Relaxed structures from a DFT study of a free-standing (100) film of 6 cation layers cut from polar orthorhombic (Pca21) Hf0.5Zr0.5O2; polar axis c, Hf and Zr in alternate planes, at +1.5% biaxial strain, bare

They can include metastable forms, forms that only their symmetry keeps from distorting, and reference structures, such as a clean host or a free molecule. Many lattices were held, and may come from another functional. Learned potentials proposed many of the starting structures, and made any amorphous part.

A bulk crystal (Hf0.5Zr0.5O2), relaxed in r2SCAN+rVV10 with the lattice of the film's plane held:
{"group": "Pc", "cell": {"a": 5.137, "b": 5.114, "c": 5.195, "beta": 90.29}, "sites": [["Hf", "2a", 0.247, 0.2675, 0.5325], ["O", "2a", 0.001, 0.4639, 0.2338], ["O", "2a", 0.1037, 0.0644, 0.8607], ["O", "2a", 0.4973, 0.4641, 0.27], ["O", "2a", 0.6012, 0.0701, 0.6315], ["Zr", "2a", 0.7478, 0.2644, 0.9716]]}

A film (6 Hf, 24 O and 6 Zr atoms), relaxed in r2SCAN+rVV10:
36
Lattice="5.1142 0 0 0 5.1374 0 0 0 29.2" pbc="T T F"
O 2.529 2.407 7.007
O 5.11 0.007 7.174
Zr 1.316 3.715 7.896
Hf 3.801 1.208 8.096
O 4.914 2.762 8.755
O 2.461 5.012 8.997
O 2.469 2.442 9.578
O 4.881 0.29 9.857
Zr 3.789 3.741 10.487
Hf 1.34 1.184 10.769
O 0.309 2.902 11.367
O 2.702 5.035 11.749
O 2.715 2.455 12.125
O 0.292 0.367 12.492
Zr 1.346 3.728 13.101
Hf 3.756 1.162 13.394
O 4.785 2.927 13.964
O 2.407 5.022 14.414
O 2.384 2.435 14.697
O 4.824 0.37 15.097
Zr 3.782 3.72 15.702
Hf 1.363 1.139 16.009
O 0.351 2.907 16.561
O 2.709 5.013 17.034
O 2.782 2.42 17.266
O 0.224 0.29 17.708
Zr 1.393 3.73 18.241
Hf 3.76 1.184 18.684
O 0.015 2.628 19.239
O 2.12 0.111 19.615
O 2.592 2.681 19.815
O 4.508 0.431 20.544
Hf 1.062 1.656 20.85
Zr 2.901 4.302 21.295
O 1.194 3.32 21.879
O 2.181 0.682 22.193

A film (6 Hf, 24 O and 6 Zr atoms), relaxed in r2SCAN+rVV10:
36
Lattice="5.1142 0 0 0 5.1374 0 0 0 29.1" pbc="T T F"
O 2.708 5.048 7.013
O 0.185 0.692 7.151
Zr 1.126 4.407 8
Hf 3.712 1.159 8.215
O 4.662 3.055 8.535
O 2.375 2.472 9.397
O 2.392 5.114 9.474
O 4.936 0.32 9.725
Zr 3.753 3.703 10.388
Hf 1.427 1.214 10.847
O 0.344 2.986 11.284
O 2.819 5.042 11.892
O 2.735 2.454 12.046
O 0.348 0.426 12.474
Zr 1.359 3.757 13.064
Hf 3.761 1.143 13.397
O 4.797 2.955 13.912
O 2.377 5.022 14.436
O 2.419 2.425 14.681
O 4.82 0.366 15.074
Zr 3.792 3.715 15.682
Hf 1.384 1.121 15.988
O 0.327 2.883 16.54
O 2.742 4.994 16.985
O 2.704 2.388 17.359
O 0.294 0.284 17.665
Zr 1.32 3.696 18.315
Hf 3.776 1.084 18.59
O 4.893 2.735 19.195
O 2.453 4.952 19.524
O 2.506 2.331 20.106
O 4.936 0.084 20.277
Zr 3.842 3.666 21.026
Hf 1.361 1.015 21.128
O 0.072 2.448 21.879
O 2.551 4.892 22.087

A film (6 Hf, 24 O and 6 Zr atoms), relaxed in r2SCAN+rVV10:
36
Lattice="5.1142 0 0 0 5.1374 0 0 0 29.2" pbc="T T F"
O 2.247 3.339 6.999
O 1.243 0.855 7.291
Hf 2.928 1.826 7.969
Zr 1.077 4.317 8.263
O 4.52 3.043 8.635
O 2.607 0.205 9.38
O 2.13 2.732 9.592
O 0.037 0.142 9.931
Zr 3.802 3.827 10.517
Hf 1.415 1.208 10.953
O 0.25 2.889 11.458
O 2.772 5.043 11.943
O 2.709 2.459 12.187
O 0.322 0.382 12.594
Zr 1.34 3.737 13.189
Hf 3.761 1.16 13.5
O 4.797 2.929 14.06
O 2.384 5.024 14.519
O 2.409 2.429 14.813
O 4.815 0.356 15.188
Zr 3.779 3.721 15.809
Hf 1.365 1.126 16.099
O 0.308 2.877 16.67
O 2.714 4.999 17.093
O 2.688 2.395 17.481
O 0.267 0.281 17.781
Zr 1.304 3.699 18.436
Hf 3.76 1.094 18.707
O 4.875 2.741 19.321
O 2.43 4.969 19.636
O 2.481 2.35 20.224
O 4.913 0.096 20.398
Zr 3.82 3.679 21.146
Hf 1.336 1.033 21.244
O 0.046 2.461 22.003
O 2.527 4.908 22.201

A film (6 Hf, 24 O and 6 Zr atoms), relaxed in r2SCAN+rVV10:
36
Lattice="5.1142 0 0 0 5.1374 0 0 0 29.1" pbc="T T F"
O 2.524 2.456 6.996
O 5.103 0.051 7.145
Zr 1.308 3.769 7.877
Hf 3.799 1.254 8.076
O 4.92 2.799 8.737
O 2.462 5.057 8.974
O 2.479 2.481 9.575
O 4.891 0.317 9.825
Zr 3.796 3.783 10.475
Hf 1.342 1.219 10.748
O 0.297 2.921 11.355
O 2.697 5.069 11.719
O 2.699 2.485 12.139
O 0.275 0.376 12.458
Zr 1.336 3.766 13.092
Hf 3.761 1.19 13.378
O 4.811 2.925 13.961
O 2.408 5.057 14.374
O 2.416 2.463 14.743
O 4.84 0.357 15.071
Zr 3.79 3.751 15.708
Hf 1.364 1.155 15.995
O 0.293 2.879 16.581
O 2.706 5.021 16.973
O 2.679 2.415 17.406
O 0.257 0.287 17.672
Zr 1.296 3.722 18.342
Hf 3.762 1.111 18.609
O 4.894 2.735 19.236
O 2.447 4.971 19.533
O 2.503 2.347 20.145
O 4.936 0.087 20.293
Zr 3.838 3.677 21.055
Hf 1.349 1.033 21.152
O 0.061 2.456 21.915
O 2.543 4.907 22.104

A film (6 Hf, 24 O and 6 Zr atoms), relaxed in r2SCAN+rVV10:
36
Lattice="5.1142 0 0 0 5.1374 0 0 0 29.3" pbc="T T F"
O 4.882 1.084 6.999
O 2.312 3.428 7.269
Zr 1.055 4.973 7.872
Hf 3.657 2.244 8.151
O 4.897 3.728 8.681
O 2.541 0.682 9.051
O 0.028 1.024 9.592
O 2.816 3.041 10.004
Zr 4.019 4.66 10.488
Hf 1.471 1.809 10.857
O 0.264 3.407 11.305
O 2.545 0.249 11.809
O 5.068 0.668 12.19
O 2.263 2.619 12.677
Zr 1.044 4.24 13.127
Hf 3.601 1.364 13.525
O 4.797 2.985 13.945
O 2.513 4.955 14.485
O 5.105 0.247 14.828
O 2.803 2.191 15.326
Zr 4.02 3.802 15.777
Hf 1.473 0.928 16.171
O 0.264 2.547 16.605
O 2.569 4.539 17.118
O 5.095 4.951 17.506
O 2.287 1.778 17.959
Zr 1.044 3.353 18.447
Hf 3.611 0.52 18.805
O 4.817 2.114 19.301
O 2.465 4.2 19.709
O 5.058 4.505 20.259
O 2.713 1.464 20.584
Zr 3.963 2.92 21.194
Hf 1.453 0.199 21.372
O 0.201 1.701 22.033
O 2.682 4.088 22.301
